Relaxed structures: I4/m Zr5Te4(100) on F-43m ThNiSn(110)

2 cells of Zr5Te4(100) on 3 of ThNiSn(110), with [001] along [1-1-2]; the film is strained by +4.9% and +3.5% in the plane and −4.2% along its normal. The learned potential PET-MAD placed the film on the substrate, for up to three pairs of terminations. DFT then relaxed up to 6 Å on each side of the interface, with the rest of the substrate held and the rest of the film rigid, and the same atoms of each slab alone.

The interface (30 Ni, 30 Sn, 24 Te, 30 Th and 30 Zr atoms), relaxed in r2SCAN+rVV10:
144
Lattice="4.6261 6.5422 0 -9.2521 6.5422 0 0 0 51.84" pbc="T T F"
Sn -6.945 6.664 6.551
Sn -2.319 6.664 6.551
Sn 2.307 6.664 6.551
Th -2.319 3.347 6.665
Th 2.307 3.347 6.665
Th -2.319 9.889 6.665
Ni -0.005 1.612 6.807
Ni -4.631 8.154 6.807
Ni -0.005 8.154 6.807
Th -0.003 0.032 8.881
Sn -4.626 3.307 8.919
Sn 0 3.307 8.919
Ni -2.317 4.887 8.904
Ni 2.309 4.887 8.904
Th -4.629 6.574 8.881
Th -0.003 6.575 8.881
Sn -4.626 9.849 8.919
Ni -2.317 11.429 8.904
Ni 0 1.636 11.227
Th -2.313 3.271 11.227
Th 2.313 3.271 11.227
Sn -6.939 6.542 11.227
Sn -2.313 6.542 11.227
Sn 2.313 6.542 11.227
Ni -4.626 8.178 11.227
Ni 0 8.178 11.227
Th -2.313 9.813 11.227
Th 0 0 13.54
Sn -4.626 3.271 13.54
Sn 0 3.271 13.54
Ni -6.939 4.907 13.54
Ni -2.313 4.907 13.54
Ni 2.313 4.907 13.54
Th -4.626 6.542 13.54
Th 0 6.542 13.54
Sn -4.626 9.813 13.54
Ni 0 1.636 15.853
Th -2.313 3.271 15.853
Th 2.313 3.271 15.853
Sn -6.939 6.542 15.853
Sn -2.313 6.542 15.853
Sn 2.313 6.542 15.853
Ni -4.626 8.178 15.853
Ni 0 8.178 15.853
Th -2.313 9.813 15.853
Th 0 0 18.166
Sn -4.626 3.271 18.166
Sn 0 3.271 18.166
Ni -6.939 4.907 18.166
Ni -2.313 4.907 18.166
Ni 2.313 4.907 18.166
Th -4.626 6.542 18.166
Th 0 6.542 18.166
Sn -4.626 9.813 18.166
Ni 0 1.636 20.479
Th -2.313 3.271 20.479
Th 2.313 3.271 20.479
Sn -6.939 6.542 20.479
Sn -2.313 6.542 20.479
Sn 2.313 6.542 20.479
Ni -4.626 8.178 20.479
Ni 0 8.178 20.479
Th -2.313 9.813 20.479
Th 0 0 22.792
Sn -4.626 3.271 22.792
Sn 0 3.271 22.792
Ni -6.939 4.907 22.792
Ni -2.313 4.907 22.792
Ni 2.313 4.907 22.792
Th -4.626 6.542 22.792
Th 0 6.542 22.792
Sn -4.626 9.813 22.792
Sn -6.8 6.552 25.014
Ni -4.604 8.117 24.982
Ni 0.013 1.765 25.057
Th -2.382 3.308 25.095
Sn -2.286 6.58 25.066
Sn 2.183 6.555 25.128
Ni -0.041 8.13 25.147
Th -6.914 9.84 25.187
Th -2.319 9.828 25.186
Th -4.5 12.982 27.002
Ni -2.293 4.95 27.134
Ni -6.698 5.031 27.33
Sn -0.221 3.3 27.409
Ni 1.933 5.026 27.355
Th -4.538 6.778 27.386
Sn -4.48 3.415 27.621
Th -0.149 6.708 27.564
Sn -2.625 9.266 28.533
Te -7.146 7.635 29.112
Te -5.55 11.089 29.073
Zr -0.892 0.95 29.94
Zr 1.109 3.84 29.942
Zr -2.998 11.646 30.422
Zr -4.957 8.749 30.617
Te 1.071 6.621 31.133
Te -1.286 3.404 31.446
Zr -8.02 8.135 31.934
Zr -5.741 11.443 31.963
Te -5.511 6.358 32.372
Te -3.187 9.743 32.601
Zr 0.693 4.53 33.338
Zr 2.949 7.693 33.316
Zr -7.991 5.801 33.926
Zr -5.755 8.936 33.885
Te -4.002 2.872 34.126
Te -1.682 6.171 34.122
Te 0.758 1.966 34.935
Te 3.071 5.237 34.935
Zr -4.433 5.666 35.125
Zr -2.12 8.937 35.125
Zr -1.632 3.659 35.709
Zr 0.681 6.93 35.709
Te -6.964 5 36.52
Te -4.651 8.271 36.52
Zr -4.508 3.243 37.103
Zr -2.195 6.514 37.103
Te -2.041 1.49 37.687
Te 0.272 4.761 37.687
Zr -5.078 6.103 38.508
Zr -2.765 9.374 38.508
Zr -2.264 4.093 39.08
Zr 0.049 7.364 39.08
Te -7.451 7.792 39.274
Te -5.138 11.063 39.274
Te -5.022 3.605 40.097
Te -2.709 6.876 40.097
Zr -0.99 0.766 40.315
Zr 1.323 4.037 40.315
Zr -7.382 5.285 40.916
Zr -5.069 8.556 40.916
Te -1.236 3.391 41.743
Te 1.077 6.662 41.743
Zr -7.953 8.146 42.237
Zr -5.64 11.417 42.237
Te -5.503 6.408 42.953
Te -3.189 9.679 42.953
Zr -1.397 1.051 43.524
Zr 0.916 4.322 43.524
Zr -8.116 5.802 44.158
Zr -5.803 9.073 44.158
Te 0.791 1.957 45.297
Te 3.104 5.228 45.297

The strained slab of I4/m Zr5Te4(100) alone (24 Te and 30 Zr atoms), relaxed in r2SCAN+rVV10:
54
Lattice="4.6261 6.5422 0 -9.2521 6.5422 0 0 0 30.24" pbc="T T F"
Te -7.498 7.794 6.967
Te -5.18 11.062 6.968
Zr -0.876 0.653 8.084
Zr 1.441 3.93 8.084
Zr -7.605 5.422 8.72
Zr -5.296 8.688 8.72
Te -1.182 3.327 9.296
Te 1.129 6.599 9.299
Zr -7.981 8.135 9.989
Zr -5.668 11.406 9.989
Te -5.469 6.362 10.485
Te -3.156 9.633 10.483
Zr -1.646 1.202 11.348
Zr 0.666 4.471 11.348
Zr -7.988 5.687 11.916
Zr -5.674 8.959 11.916
Te -3.991 2.869 12.139
Te -1.678 6.14 12.139
Te 0.76 1.95 12.95
Te 3.073 5.222 12.95
Zr -4.432 5.651 13.14
Zr -2.119 8.922 13.14
Zr -1.63 3.643 13.724
Zr 0.683 6.914 13.724
Te -6.962 4.984 14.535
Te -4.649 8.255 14.535
Zr -4.507 3.227 15.118
Zr -2.194 6.498 15.118
Te -2.039 1.474 15.702
Te 0.274 4.746 15.702
Zr -5.076 6.087 16.523
Zr -2.763 9.358 16.523
Zr -2.262 4.077 17.095
Zr 0.051 7.349 17.095
Te -7.449 7.777 17.289
Te -5.136 11.048 17.289
Te -5.02 3.589 18.112
Te -2.707 6.861 18.112
Zr -0.989 0.75 18.33
Zr 1.324 4.021 18.33
Zr -7.381 5.269 18.931
Zr -5.068 8.54 18.931
Te -1.234 3.375 19.758
Te 1.079 6.647 19.758
Zr -7.952 8.13 20.252
Zr -5.639 11.401 20.252
Te -5.501 6.392 20.968
Te -3.188 9.663 20.968
Zr -1.395 1.035 21.539
Zr 0.918 4.306 21.539
Zr -8.114 5.786 22.174
Zr -5.801 9.057 22.174
Te 0.793 1.941 23.311
Te 3.106 5.212 23.311
